Relaxed structures from a DFT study of these cases:
- the reaction InCl3* + en(g) → InCl3(en)* (en = ethylenediamine) at a top In atom (originally bonded to 5 O) on bare bixbyite In2O3(111)
- the reaction InCl3(en)* + 3 H* (on O) → In vacancy holding 3 H + InCl3(en)(g) (en = ethylenediamine) at a top In atom (originally bonded to 5 O) on bare bixbyite In2O3(111)
- the reaction In* + 3 HCl(g) + en(g) → In vacancy holding 3 H + InCl3(en)(g) (en = ethylenediamine) at a top In atom (originally bonded to 5 O) on bare bixbyite In2O3(111)
- the etch reaction 1/2 In2O3(s) + 3 HCl(g) + en(g) → InCl3(en)(g) + 1.5 H2O(g) (en = ethylenediamine) of bulk In2O3 (Ia-3)
- a top In atom (originally bonded to 5 O) carrying 3 Cl (the surface has 3 H on its O atoms) on bare bixbyite In2O3(111)
- a top In atom (originally bonded to 5 O) carrying 3 Cl and 1 en (the surface has 3 H on its O atoms; en = ethylenediamine) on bare bixbyite In2O3(111)

They can include metastable forms and reference structures, such as a clean host or a free molecule. Learned potentials proposed many of the starting structures, and made any amorphous part.

A slab (C2Cl3H11In48N2O72), relaxed in r2SCAN+rVV10 with the first 40 atoms held:
138
Lattice="14.3236 0 0 -7.1618 12.4046 0 0 0 27.5" pbc="T T F"
O -0.072 6.263 6
O 1.769 9.211 6
O -1.705 9.331 6
O 3.417 6.011 6.369
O -3.668 6.436 6.37
O 0.243 12.359 6.369
O 10.505 0.03 6.508
O 8.788 2.981 6.468
O 1.933 3.287 6.508
O 5.347 3.3 6.468
O 7.343 6.12 6.468
O 9.039 9.083 6.508
In -0.003 8.268 6.784
In 6.966 1.944 6.857
In 9.152 5.06 6.857
In 5.36 5.396 6.857
In -1.804 5.543 6.966
In 3.259 8.071 6.965
In -1.463 11.191 6.966
In 10.611 2.016 7.104
In 3.6 2.203 7.105
In 1.517 5.307 7.093
In 7.267 8.181 7.105
In -3.327 8.433 7.094
In 1.802 11.065 7.093
In 0.326 2.225 7.333
In -5.4 11.005 7.333
In 5.066 11.575 7.333
O 1.904 0.682 7.372
O 12.775 1.308 7.37
O 6.798 10.41 7.373
O 5.116 0.781 7.595
O 11.085 4.04 7.595
O 5.277 7.579 7.595
O -0.346 4.232 7.854
O 3.665 9.989 7.854
O -3.326 10.585 7.854
O 1.596 7.308 8.069
O -1.633 7.364 8.07
O 0.03 10.133 8.069
O 7.195 2.213 8.977
O 5.467 5.025 8.982
O 8.816 5.161 8.958
O 10.511 1.824 9.225
O 3.525 2.38 9.239
O 7.483 8.196 9.236
O 1.916 4.872 9.317
O 1.979 11.649 9.347
O -3.908 8.307 9.377
O 0.314 1.989 9.463
O -5.591 11.154 9.472
O 5.282 11.681 9.463
In 5.359 1.246 9.748
In 10.537 3.998 9.748
In 12.582 1.364 9.807
In 5.572 7.121 9.787
In 6.856 10.22 9.826
In 2.052 0.85 9.85
In 0 4.141 9.969
In 7.191 4.159 9.986
In -3.586 10.343 9.979
In 3.582 10.34 9.972
In 1.734 6.907 10.125
In -2.039 7.444 10.121
In 0.315 10.444 10.103
In 8.725 1.144 10.178
In 3.767 4.297 10.178
In 8.975 6.99 10.185
O -0.334 6.266 10.484
O 1.88 9.017 10.46
O -1.569 9.543 10.494
O -1.945 3.393 10.563
O 5.195 9.043 10.582
O -3.249 12.38 10.602
O 6.845 0.048 10.725
O 10.843 5.892 10.711
O 3.785 6.458 10.742
O 5.602 3.058 11.045
O 8.875 3.226 11.002
O 7.11 6.079 11.006
O 1.666 0.958 11.902
O 12.738 0.954 11.851
O 7.15 10.551 11.873
H 5.387 3.123 11.988
O 0.295 4.017 12.075
O -3.845 10.119 12.112
O 3.507 10.668 12.098
O 3.221 4.136 12.166
O 9.106 0.681 12.28
O 9.22 7.508 12.346
O 1.491 6.993 12.459
In -0.321 6.015 12.647
O -1.909 7.591 12.598
In 2.117 9.072 12.599
In -1.774 9.672 12.624
O 0.369 10.232 12.615
In -1.515 2.961 12.83
In 10.741 6.089 12.839
In -0.015 12.38 12.841
In 3.495 6.096 12.948
In 5.346 9.562 12.867
In -3.854 12.266 12.863
In 11.096 0.17 12.966
In 8.624 9.496 12.983
In 0.013 0.013 13.099
In 1.818 2.848 13.06
In 9.083 2.887 13.089
In 7.411 6.38 13.088
O -1.953 4.972 13.446
O 3.802 8.167 13.396
O -1.875 11.617 13.44
O 8.995 4.979 13.476
O 5.522 5.549 13.535
O 10.961 2.218 13.618
O 6.952 8.351 13.612
O 7.282 1.925 13.686
O 5.427 11.444 13.936
O 3.274 1.639 14.03
O 0.023 1.988 13.954
O -5.467 11.326 14.009
H 5.491 4.855 14.22
H 6.65 2.294 14.345
Cl 2.066 4.872 14.9
H 0.582 2.188 15.608
H -4.578 11.725 15.588
Cl 5.519 3.257 15.722
H 0.253 0.104 16.013
In 3.384 1.958 16.063
N 1.125 1.943 16.458
N -4.234 12.147 16.471
H -3.453 11.606 16.824
C 0.678 0.597 16.889
H 0.978 2.632 17.187
C -5.351 12.149 17.441
H -0.115 0.671 17.636
H -5.729 11.137 17.608
H 2.181 0.148 18.383
Cl 3.626 2.416 18.425

A slab (C2Cl3H11In48N2O72), relaxed in r2SCAN+rVV10 with the first 40 atoms held:
138
Lattice="14.3236 0 0 -7.1618 12.4046 0 0 0 27.5" pbc="T T F"
O -0.072 6.263 6
O 1.769 9.211 6
O -1.705 9.331 6
O 3.417 6.011 6.369
O -3.668 6.436 6.37
O 0.243 12.359 6.369
O 10.505 0.03 6.508
O 8.788 2.981 6.468
O 1.933 3.287 6.508
O 5.347 3.3 6.468
O 7.343 6.12 6.468
O 9.039 9.083 6.508
In -0.003 8.268 6.784
In 6.966 1.944 6.857
In 9.152 5.06 6.857
In 5.36 5.396 6.857
In -1.804 5.543 6.966
In 3.259 8.071 6.965
In -1.463 11.191 6.966
In 10.611 2.016 7.104
In 3.6 2.203 7.105
In 1.517 5.307 7.093
In 7.267 8.181 7.105
In -3.327 8.433 7.094
In 1.802 11.065 7.093
In 0.326 2.225 7.333
In -5.4 11.005 7.333
In 5.066 11.575 7.333
O 1.904 0.682 7.372
O 12.775 1.308 7.37
O 6.798 10.41 7.373
O 5.116 0.781 7.595
O 11.085 4.04 7.595
O 5.277 7.579 7.595
O -0.346 4.232 7.854
O 3.665 9.989 7.854
O -3.326 10.585 7.854
O 1.596 7.308 8.069
O -1.633 7.364 8.07
O 0.03 10.133 8.069
O 7.2 2.207 8.971
O 5.435 5.012 9.001
O 8.806 5.16 8.954
O 10.509 1.823 9.23
O 7.479 8.205 9.231
O 3.539 2.395 9.264
O -3.925 8.293 9.337
O 1.93 4.86 9.374
O 1.972 11.646 9.356
O 0.312 1.997 9.463
O -5.602 11.152 9.465
O 5.275 11.683 9.461
In 2.05 0.845 9.809
In 5.379 1.238 9.754
In 12.576 1.362 9.831
In 10.516 3.984 9.768
In 5.583 7.12 9.764
In 6.841 10.222 9.824
In -3.6 10.324 9.949
In -0.013 4.148 9.967
In 7.186 4.152 9.982
In 3.573 10.345 9.977
In 1.733 6.909 10.111
In -2.056 7.447 10.106
In 0.308 10.45 10.118
In 8.722 1.15 10.208
In 8.967 6.988 10.171
In 3.767 4.269 10.287
O -1.595 9.539 10.448
O -0.315 6.297 10.478
O 1.891 8.987 10.476
O -1.941 3.405 10.562
O 5.178 9.031 10.58
O -3.259 12.369 10.565
O 10.846 5.894 10.694
O 3.788 6.45 10.738
O 6.842 0.054 10.754
O 8.851 3.237 11.025
O 7.088 6.088 10.992
O 5.583 3.065 11.077
O 1.659 0.963 11.862
O 12.737 0.956 11.87
O 7.117 10.574 11.864
H 5.795 2.924 12.022
O 0.284 4.061 12.085
O -3.861 10.092 12.063
O 3.487 10.692 12.097
O 9.103 0.723 12.284
O 9.214 7.548 12.305
O 3.153 4.231 12.361
O 0.324 10.209 12.481
In -0.36 6.062 12.615
O 1.498 6.986 12.608
O -1.936 7.601 12.561
In 2.089 9.116 12.621
In -1.79 9.673 12.577
In -1.535 2.978 12.841
In 10.719 6.089 12.82
In -3.874 12.211 12.76
In 3.584 6.239 12.857
In 5.339 9.618 12.862
In 0.037 12.375 12.914
In 11.057 0.207 13.005
In 1.747 2.788 12.981
In 8.605 9.524 12.966
In -0.015 0.026 13.15
In 7.426 6.427 13.063
In 8.983 2.887 13.178
O 8.973 5.03 13.395
O 3.794 8.238 13.431
O -1.914 11.599 13.408
O 6.975 2.058 13.525
O 10.943 2.271 13.546
O -1.953 5.006 13.45
O 5.525 5.62 13.534
O 6.937 8.384 13.605
H 4.19 2.269 13.726
O 3.419 1.701 13.858
O 0.053 2.021 13.945
O -5.458 11.376 13.934
O 5.396 11.469 13.951
H 5.473 5.029 14.308
H -2.06 12.208 15.092
Cl 0.978 11.973 15.29
In 6.702 1.989 15.598
H 4.154 0.98 15.731
N 5.03 0.477 15.874
Cl 8.865 3.107 15.946
Cl 5.111 3.816 16.066
H -1.314 11.428 17.113
C -2.054 12.229 17.184
H -3.011 11.785 17.466
N 6.816 1.435 17.844
H 7.598 0.796 17.951
C 5.539 0.826 18.248
H 4.805 1.632 18.319
H 7.026 2.28 18.363
H 5.606 0.333 19.221

A slab (C2Cl3H11In48N2O72), relaxed in r2SCAN+rVV10 with the first 40 atoms held:
138
Lattice="14.3236 0 0 -7.1618 12.4046 0 0 0 27.5" pbc="T T F"
O -0.072 6.263 6
O 1.769 9.211 6
O -1.705 9.331 6
O 3.417 6.011 6.369
O -3.668 6.436 6.37
O 0.243 12.359 6.369
O 10.505 0.03 6.508
O 8.788 2.981 6.468
O 1.933 3.287 6.508
O 5.347 3.3 6.468
O 7.343 6.12 6.468
O 9.039 9.083 6.508
In -0.003 8.268 6.784
In 6.966 1.944 6.857
In 9.152 5.06 6.857
In 5.36 5.396 6.857
In -1.804 5.543 6.966
In 3.259 8.071 6.965
In -1.463 11.191 6.966
In 10.611 2.016 7.104
In 3.6 2.203 7.105
In 1.517 5.307 7.093
In 7.267 8.181 7.105
In -3.327 8.433 7.094
In 1.802 11.065 7.093
In 0.326 2.225 7.333
In -5.4 11.005 7.333
In 5.066 11.575 7.333
O 1.904 0.682 7.372
O 12.775 1.308 7.37
O 6.798 10.41 7.373
O 5.116 0.781 7.595
O 11.085 4.04 7.595
O 5.277 7.579 7.595
O -0.346 4.232 7.854
O 3.665 9.989 7.854
O -3.326 10.585 7.854
O 1.596 7.308 8.069
O -1.633 7.364 8.07
O 0.03 10.133 8.069
O 7.193 2.212 8.98
O 5.468 5.023 8.982
O 8.816 5.16 8.96
O 10.51 1.824 9.222
O 3.526 2.376 9.238
O 7.484 8.195 9.235
O 1.911 4.871 9.314
O 1.977 11.65 9.344
O -3.905 8.311 9.382
O 0.315 1.988 9.462
O -5.585 11.153 9.473
O 5.281 11.683 9.463
In 10.541 3.999 9.75
In 5.359 1.249 9.75
In 12.581 1.368 9.811
In 5.571 7.121 9.787
In 6.856 10.221 9.823
In 2.052 0.851 9.851
In -0.004 4.138 9.973
In 7.191 4.159 9.992
In -3.582 10.343 9.98
In 3.581 10.341 9.972
In 1.732 6.905 10.125
In -2.038 7.443 10.122
In 0.317 10.443 10.098
In 8.727 1.147 10.172
In 3.762 4.297 10.169
In 8.975 6.99 10.185
O -0.336 6.265 10.485
O 1.875 9.017 10.459
O -1.565 9.544 10.504
O -1.945 3.393 10.563
O 5.194 9.044 10.579
O -3.24 12.376 10.608
O 6.843 0.043 10.73
O 10.843 5.896 10.711
O 3.784 6.456 10.74
O 8.876 3.227 11.005
O 7.109 6.081 11.008
O 5.609 3.049 11.052
O 1.676 0.959 11.899
O 12.733 0.955 11.851
O 7.153 10.546 11.867
H 5.34 3.136 11.981
O 0.294 4.019 12.08
O 3.22 4.126 12.15
O -3.826 10.126 12.128
O 3.497 10.663 12.096
O 9.114 0.683 12.266
O 9.226 7.513 12.343
O 1.488 6.993 12.453
In -0.321 6.011 12.649
O -1.907 7.592 12.608
In 2.121 9.062 12.598
In -1.763 9.671 12.634
O 0.37 10.23 12.633
In 10.745 6.089 12.84
In -3.854 12.267 12.849
In 0.007 12.376 12.832
In -1.492 2.948 12.871
In 3.495 6.08 12.95
In 5.347 9.555 12.862
In 11.097 0.165 12.964
In 8.625 9.497 12.978
In 0.005 0.016 13.099
In 1.811 2.85 13.078
In 9.098 2.889 13.089
In 7.414 6.379 13.089
O -1.954 4.967 13.445
O 3.809 8.155 13.388
O 8.999 4.981 13.475
O 5.534 5.525 13.533
O -1.857 11.623 13.502
O 10.966 2.209 13.626
O 6.957 8.349 13.614
O 7.328 1.894 13.738
O 5.422 11.43 13.924
O 3.37 1.68 13.959
O 0.056 1.965 13.96
O -5.471 11.335 13.99
H 5.514 4.882 14.265
H 6.713 2.292 14.394
Cl 2.13 4.89 14.877
H -5.461 12.235 15.539
H -1.901 12.208 15.472
H -3.511 10.772 15.778
Cl 5.708 3.289 15.856
In 3.588 1.94 15.968
N 4.79 0.012 16.359
N 1.977 0.333 16.401
C -3.269 11.29 16.71
H 1.167 0.79 16.806
H 5.49 0.179 17.073
C -4.564 11.792 17.334
H -2.774 10.583 17.378
H -5.211 10.935 17.545
Cl 2.923 2.89 18.042
H -4.362 12.312 18.274

A slab (C2Cl3H11In48N2O72), relaxed in r2SCAN+rVV10 with the first 40 atoms held:
138
Lattice="14.3236 0 0 -7.1618 12.4046 0 0 0 27.5" pbc="T T F"
O -0.072 6.263 6
O 1.769 9.211 6
O -1.705 9.331 6
O 3.417 6.011 6.369
O -3.668 6.436 6.37
O 0.243 12.359 6.369
O 10.505 0.03 6.508
O 8.788 2.981 6.468
O 1.933 3.287 6.508
O 5.347 3.3 6.468
O 7.343 6.12 6.468
O 9.039 9.083 6.508
In -0.003 8.268 6.784
In 6.966 1.944 6.857
In 9.152 5.06 6.857
In 5.36 5.396 6.857
In -1.804 5.543 6.966
In 3.259 8.071 6.965
In -1.463 11.191 6.966
In 10.611 2.016 7.104
In 3.6 2.203 7.105
In 1.517 5.307 7.093
In 7.267 8.181 7.105
In -3.327 8.433 7.094
In 1.802 11.065 7.093
In 0.326 2.225 7.333
In -5.4 11.005 7.333
In 5.066 11.575 7.333
O 1.904 0.682 7.372
O 12.775 1.308 7.37
O 6.798 10.41 7.373
O 5.116 0.781 7.595
O 11.085 4.04 7.595
O 5.277 7.579 7.595
O -0.346 4.232 7.854
O 3.665 9.989 7.854
O -3.326 10.585 7.854
O 1.596 7.308 8.069
O -1.633 7.364 8.07
O 0.03 10.133 8.069
O 7.196 2.211 8.972
O 5.435 5.013 8.999
O 8.805 5.165 8.954
O 10.512 1.825 9.226
O 7.478 8.205 9.23
O 3.541 2.393 9.26
O -3.925 8.298 9.339
O 1.971 11.645 9.349
O 1.929 4.858 9.377
O 0.313 1.995 9.464
O -5.602 11.154 9.466
O 5.273 11.681 9.46
In 2.057 0.848 9.803
In 5.381 1.236 9.758
In 12.575 1.361 9.826
In 10.52 3.989 9.765
In 5.581 7.116 9.765
In 6.838 10.22 9.818
In -0.012 4.147 9.969
In 7.186 4.153 9.986
In -3.603 10.327 9.953
In 3.569 10.342 9.977
In 1.734 6.908 10.112
In -2.055 7.452 10.106
In 0.307 10.454 10.119
In 8.725 1.153 10.199
In 8.967 6.989 10.17
In 3.766 4.264 10.286
O -1.599 9.545 10.449
O -0.316 6.298 10.479
O 1.886 8.985 10.478
O -1.94 3.405 10.562
O 5.175 9.027 10.577
O -3.255 12.368 10.573
O 10.849 5.899 10.693
O 3.786 6.439 10.745
O 6.847 0.059 10.757
O 8.858 3.244 11.016
O 7.085 6.088 10.993
O 5.571 3.073 11.077
O 1.699 0.99 11.858
O 12.734 0.951 11.862
O 7.116 10.574 11.857
H 5.722 2.958 12.035
O 0.285 4.062 12.091
O -3.865 10.101 12.076
O 3.484 10.682 12.095
O 9.123 0.723 12.256
O 9.209 7.553 12.3
O 3.16 4.207 12.368
O 0.32 10.213 12.479
In -0.365 6.065 12.616
O 1.498 6.978 12.611
O -1.935 7.614 12.565
In 2.084 9.113 12.626
In -1.789 9.692 12.578
In -1.534 2.978 12.838
In 10.721 6.103 12.82
In -3.886 12.208 12.776
In 3.581 6.226 12.864
In 5.33 9.61 12.859
In 0.061 12.391 12.92
In 11.052 0.198 13.007
In 1.751 2.8 12.998
In 8.594 9.518 12.966
In 14.293 0.021 13.13
In 7.421 6.421 13.063
In 9.012 2.897 13.164
O -1.957 5.008 13.446
O 8.979 5.038 13.385
O 3.788 8.229 13.43
O -1.914 11.636 13.399
O 7.04 2.071 13.539
O 10.955 2.264 13.546
O 5.522 5.605 13.536
O 6.927 8.377 13.599
O 0.042 2.007 13.941
O -5.49 11.366 13.942
O 5.392 11.461 13.946
O 3.084 1.534 14.197
H 5.472 5.019 14.314
H 2.411 1.113 14.757
H -1.967 12.28 15.067
Cl 1.092 11.944 15.234
In 6.77 2.081 15.601
H 4.292 1.061 15.744
N 5.157 0.532 15.866
Cl 8.961 3.137 15.945
Cl 5.232 3.897 16.174
H -1.189 11.435 17.043
C -1.913 12.245 17.156
H -2.871 11.807 17.445
H 7.761 0.766 17.842
N 6.982 1.417 17.815
C 5.72 0.798 18.243
H 4.994 1.602 18.374
H 7.228 2.23 18.367
H 5.819 0.264 19.191

A slab (C2Cl3H11In48N2O72), relaxed in r2SCAN+rVV10 with the first 40 atoms held:
138
Lattice="14.3236 0 0 -7.1618 12.4046 0 0 0 27.5" pbc="T T F"
O -0.072 6.263 6
O 1.769 9.211 6
O -1.705 9.331 6
O 3.417 6.011 6.369
O -3.668 6.436 6.37
O 0.243 12.359 6.369
O 10.505 0.03 6.508
O 8.788 2.981 6.468
O 1.933 3.287 6.508
O 5.347 3.3 6.468
O 7.343 6.12 6.468
O 9.039 9.083 6.508
In -0.003 8.268 6.784
In 6.966 1.944 6.857
In 9.152 5.06 6.857
In 5.36 5.396 6.857
In -1.804 5.543 6.966
In 3.259 8.071 6.965
In -1.463 11.191 6.966
In 10.611 2.016 7.104
In 3.6 2.203 7.105
In 1.517 5.307 7.093
In 7.267 8.181 7.105
In -3.327 8.433 7.094
In 1.802 11.065 7.093
In 0.326 2.225 7.333
In -5.4 11.005 7.333
In 5.066 11.575 7.333
O 1.904 0.682 7.372
O 12.775 1.308 7.37
O 6.798 10.41 7.373
O 5.116 0.781 7.595
O 11.085 4.04 7.595
O 5.277 7.579 7.595
O -0.346 4.232 7.854
O 3.665 9.989 7.854
O -3.326 10.585 7.854
O 1.596 7.308 8.069
O -1.633 7.364 8.07
O 0.03 10.133 8.069
O 8.772 5.145 8.944
O 7.238 2.184 8.95
O 5.436 5.058 8.975
O 10.523 1.806 9.222
O 3.484 2.381 9.246
O 7.478 8.207 9.235
O 1.963 4.842 9.393
O -3.922 8.294 9.354
O 1.967 11.626 9.364
O 0.303 1.986 9.466
O -5.587 11.143 9.474
O 5.28 11.679 9.474
In 10.519 3.985 9.734
In 2.051 0.837 9.788
In 5.374 1.324 9.793
In 12.576 1.364 9.83
In 5.586 7.12 9.764
In 6.851 10.221 9.827
In 0.001 4.14 9.959
In 7.132 4.126 9.99
In -3.567 10.324 9.959
In 3.568 10.331 9.98
In 1.751 6.895 10.103
In -2.049 7.437 10.116
In 0.285 10.443 10.126
In 8.723 1.137 10.165
In 8.965 6.965 10.153
In 3.827 4.242 10.308
O -0.289 6.27 10.449
O 1.881 8.982 10.492
O -1.599 9.551 10.502
O -1.944 3.401 10.568
O 5.188 9.037 10.598
O -3.246 12.377 10.582
O 10.814 5.866 10.682
O 3.795 6.456 10.747
O 6.837 0.065 10.761
O 8.877 3.237 10.964
O 7.099 6.083 11
O 5.559 3.092 11.053
O 1.635 0.948 11.854
O 12.718 0.975 11.889
O 7.15 10.566 11.879
O 0.272 4.045 12.084
O -3.825 10.114 12.103
O 3.479 10.688 12.109
O 9.131 0.734 12.268
O 9.217 7.527 12.322
O 3.147 4.265 12.403
O -1.952 7.516 12.379
H 6.474 2.569 12.549
O 0.292 10.23 12.5
In -0.365 6.049 12.593
O 1.478 7.002 12.631
In 2.061 9.123 12.635
In -1.793 9.6 12.687
In -3.858 12.228 12.711
In 10.727 6.078 12.812
In 7.208 0.011 12.878
In 1.743 2.796 12.945
In -1.54 2.975 12.858
In 3.563 6.275 12.859
In 5.343 9.606 12.857
In 11.062 0.192 13.012
In 9.043 2.9 13.036
In 8.634 9.502 12.973
In -0.015 0.024 13.124
H 4.213 2.326 13.137
In 7.425 6.414 13.062
O 7.001 2.188 13.298
H 5.485 4.646 13.309
O 3.787 8.255 13.448
O -1.955 4.984 13.459
O 8.977 4.994 13.462
O -1.904 11.685 13.549
O 3.586 1.788 13.65
O 10.925 2.259 13.636
O 5.508 5.581 13.564
O 6.944 8.372 13.614
O -5.437 11.386 13.95
O 5.413 11.462 13.945
O 0.082 2.009 13.955
H 4.804 1.755 15.153
Cl -2.113 9.014 15.158
Cl 0.812 11.981 15.249
H -4.633 11.42 15.499
In -1.772 11.53 15.72
H 2.373 1.168 15.761
N 5.118 1.353 16.042
H 5.987 1.792 16.324
N -3.989 11.72 16.26
C 2.832 0.706 16.635
C 4.062 1.5 17.061
H -4.082 11.095 17.055
H 3.781 2.548 17.197
H 2.093 0.726 17.438
H 4.457 1.119 18.005
Cl -1.251 11.057 18.012

A slab (C2Cl3H11In48N2O72), relaxed in r2SCAN+rVV10 with the first 40 atoms held:
138
Lattice="14.3236 0 0 -7.1618 12.4046 0 0 0 27.5" pbc="T T F"
O -0.072 6.263 6
O 1.769 9.211 6
O -1.705 9.331 6
O 3.417 6.011 6.369
O -3.668 6.436 6.37
O 0.243 12.359 6.369
O 10.505 0.03 6.508
O 8.788 2.981 6.468
O 1.933 3.287 6.508
O 5.347 3.3 6.468
O 7.343 6.12 6.468
O 9.039 9.083 6.508
In -0.003 8.268 6.784
In 6.966 1.944 6.857
In 9.152 5.06 6.857
In 5.36 5.396 6.857
In -1.804 5.543 6.966
In 3.259 8.071 6.965
In -1.463 11.191 6.966
In 10.611 2.016 7.104
In 3.6 2.203 7.105
In 1.517 5.307 7.093
In 7.267 8.181 7.105
In -3.327 8.433 7.094
In 1.802 11.065 7.093
In 0.326 2.225 7.333
In -5.4 11.005 7.333
In 5.066 11.575 7.333
O 1.904 0.682 7.372
O 12.775 1.308 7.37
O 6.798 10.41 7.373
O 5.116 0.781 7.595
O 11.085 4.04 7.595
O 5.277 7.579 7.595
O -0.346 4.232 7.854
O 3.665 9.989 7.854
O -3.326 10.585 7.854
O 1.596 7.308 8.069
O -1.633 7.364 8.07
O 0.03 10.133 8.069
O 7.254 2.202 8.928
O 5.42 5.06 8.974
O 8.799 5.142 8.952
O 10.531 1.807 9.228
O 3.469 2.391 9.243
O 7.466 8.199 9.236
O 1.962 4.868 9.412
O -3.931 8.297 9.352
O 1.981 11.637 9.357
O 0.306 1.99 9.474
O -5.603 11.151 9.472
O 5.276 11.669 9.47
In 10.536 3.988 9.741
In 2.053 0.844 9.84
In 5.345 1.331 9.772
In 12.585 1.357 9.824
In 5.561 7.094 9.772
In 6.846 10.212 9.794
In 0.017 4.149 9.981
In 7.135 4.116 9.961
In -3.591 10.346 9.959
In 3.56 10.323 9.965
In 8.715 1.14 10.149
In 1.764 6.909 10.139
In 8.967 6.969 10.141
In -2.054 7.441 10.106
In 0.297 10.436 10.107
In 3.824 4.228 10.345
O -1.616 9.525 10.446
O -0.323 6.285 10.485
O 1.905 8.997 10.5
O -1.934 3.397 10.58
O 5.174 9.015 10.586
O -3.259 12.38 10.603
O 6.83 0.081 10.651
O 10.836 5.889 10.706
O 3.811 6.44 10.846
O 5.594 3.085 11.025
O 8.889 3.215 10.963
O 7.114 6.071 10.969
O 1.638 0.938 11.902
O 12.695 0.936 11.878
O 7.109 10.534 11.858
O 0.288 4.063 12.117
O -3.868 10.087 12.089
O 3.5 10.657 12.097
O 9.039 0.679 12.338
O 9.194 7.509 12.336
O 3.154 4.169 12.383
O 0.278 10.307 12.365
H 6.409 2.569 12.537
O 1.49 7.062 12.52
In -0.344 6.068 12.63
O -1.933 7.6 12.587
In -1.792 9.679 12.584
In 2.028 9.168 12.689
In 7.044 0.036 12.759
In -1.547 2.975 12.843
In 10.731 6.089 12.829
In 5.343 9.596 12.757
In -3.89 12.198 12.845
In 11.032 0.179 12.972
In 1.747 2.776 13.041
In 9.007 2.881 13.029
In 3.478 6.159 12.974
In 7.429 6.361 13.012
In 8.604 9.487 12.962
In 14.308 0.019 13.132
O 6.952 2.177 13.279
H 5.508 4.619 13.429
O -1.961 4.992 13.449
O -1.909 11.617 13.415
O 8.983 4.972 13.466
O 10.898 2.236 13.6
O 5.538 5.575 13.586
O 3.839 8.246 13.598
O 6.901 8.324 13.629
O 0.006 1.996 13.945
O 3.325 1.626 13.965
H 4.171 2.085 14.008
O -5.526 11.314 13.956
O 5.376 11.437 13.953
Cl 1.673 9.919 15.129
H 6.181 7.63 15.185
Cl 2.612 5.892 15.352
H 4.954 10.815 15.511
In 3.606 8.295 15.774
H 6.893 9.919 15.843
N 5.691 7.472 16.081
H 5.68 6.482 16.298
N 4.876 10.137 16.297
C 6.245 9.755 16.707
C 6.318 8.292 17.132
H 4.364 10.551 17.069
H 7.365 8.017 17.287
H 6.609 10.392 17.515
H 5.771 8.129 18.062
Cl 2.916 8.163 18.068

A slab (C2Cl3H11In48N2O72), relaxed in r2SCAN+rVV10 with the first 40 atoms held:
138
Lattice="14.3236 0 0 -7.1618 12.4046 0 0 0 27.5" pbc="T T F"
O -0.072 6.263 6
O 1.769 9.211 6
O -1.705 9.331 6
O 3.417 6.011 6.369
O -3.668 6.436 6.37
O 0.243 12.359 6.369
O 10.505 0.03 6.508
O 8.788 2.981 6.468
O 1.933 3.287 6.508
O 5.347 3.3 6.468
O 7.343 6.12 6.468
O 9.039 9.083 6.508
In -0.003 8.268 6.784
In 6.966 1.944 6.857
In 9.152 5.06 6.857
In 5.36 5.396 6.857
In -1.804 5.543 6.966
In 3.259 8.071 6.965
In -1.463 11.191 6.966
In 10.611 2.016 7.104
In 3.6 2.203 7.105
In 1.517 5.307 7.093
In 7.267 8.181 7.105
In -3.327 8.433 7.094
In 1.802 11.065 7.093
In 0.326 2.225 7.333
In -5.4 11.005 7.333
In 5.066 11.575 7.333
O 1.904 0.682 7.372
O 12.775 1.308 7.37
O 6.798 10.41 7.373
O 5.116 0.781 7.595
O 11.085 4.04 7.595
O 5.277 7.579 7.595
O -0.346 4.232 7.854
O 3.665 9.989 7.854
O -3.326 10.585 7.854
O 1.596 7.308 8.069
O -1.633 7.364 8.07
O 0.03 10.133 8.069
O 7.241 2.195 8.941
O 8.782 5.176 8.942
O 5.442 5.065 8.967
O 10.522 1.824 9.208
O 3.482 2.375 9.248
O 7.482 8.21 9.23
O 1.976 11.629 9.322
O 1.945 4.849 9.407
O -3.922 8.304 9.366
O 0.297 1.97 9.495
O -5.599 11.172 9.485
O 5.281 11.681 9.47
In 10.506 4.013 9.723
In 2.065 0.861 9.849
In 5.383 1.306 9.83
In 12.55 1.352 9.835
In 5.576 7.116 9.762
In 6.843 10.214 9.785
In -0.014 4.148 9.955
In 7.132 4.131 9.995
In -3.588 10.338 9.963
In 3.564 10.338 9.967
In 8.715 1.146 10.108
In 1.737 6.897 10.124
In -2.042 7.439 10.115
In 0.296 10.457 10.114
In 8.962 6.978 10.159
In 3.845 4.237 10.293
O -0.328 6.27 10.526
O 1.881 8.993 10.474
O -1.604 9.527 10.477
O 12.348 3.399 10.554
O 5.188 9.034 10.579
O -3.264 12.37 10.62
O 10.843 5.905 10.704
O 6.862 0.044 10.767
O 3.796 6.456 10.753
O 5.577 3.09 11.027
O 8.891 3.31 10.962
O 7.098 6.095 10.996
O 7.13 10.563 11.838
O 12.676 0.977 11.917
O 1.764 1.041 11.99
O 9.193 0.826 12.112
O 0.198 3.983 12.063
O -3.872 10.093 12.118
O 3.506 10.669 12.08
O 9.195 7.52 12.334
O 3.18 4.252 12.35
O 0.322 10.199 12.495
O 1.495 6.995 12.555
O -1.918 7.592 12.641
In 2.086 9.125 12.625
In -1.772 9.68 12.608
H 6.483 2.464 12.734
In -0.338 6.018 12.697
In -1.653 2.976 12.764
In 10.716 6.11 12.827
In 5.321 9.588 12.82
In -3.835 12.167 12.838
In 3.551 6.254 12.875
In 0.168 12.358 12.943
In 1.743 2.944 12.987
In 9.07 2.886 13.016
In 8.587 9.489 12.965
In 7.115 12.402 13.002
In 7.405 6.381 13.061
In 10.901 0.114 13.156
O 7.101 2.091 13.402
H 5.446 4.618 13.412
O -2.003 4.96 13.441
O -1.861 11.644 13.396
O 8.984 4.989 13.48
O 3.782 8.243 13.465
O 5.493 5.572 13.581
O 6.91 8.355 13.594
O 10.93 2.227 13.778
O 5.413 11.452 13.948
O 0.004 1.978 13.992
O -5.537 11.364 13.962
O 1.845 11.952 14.335
Cl 3.194 1.772 14.783
Cl 1.089 4.727 15.058
H 1.747 11.795 15.278
H 12.133 1.792 15.746
H -6.094 11.961 15.681
H 5.982 11.704 15.852
In 0.571 2.299 15.964
N 0.654 0.09 16.467
N 12.719 1.925 16.576
C 6.448 12.024 16.791
H 12.324 2.706 17.089
H 1.275 0.018 17.267
C 12.773 0.717 17.438
H 6.479 11.164 17.465
H 11.771 0.327 17.632
Cl 1.282 2.889 18.155
H 13.21 1.031 18.388
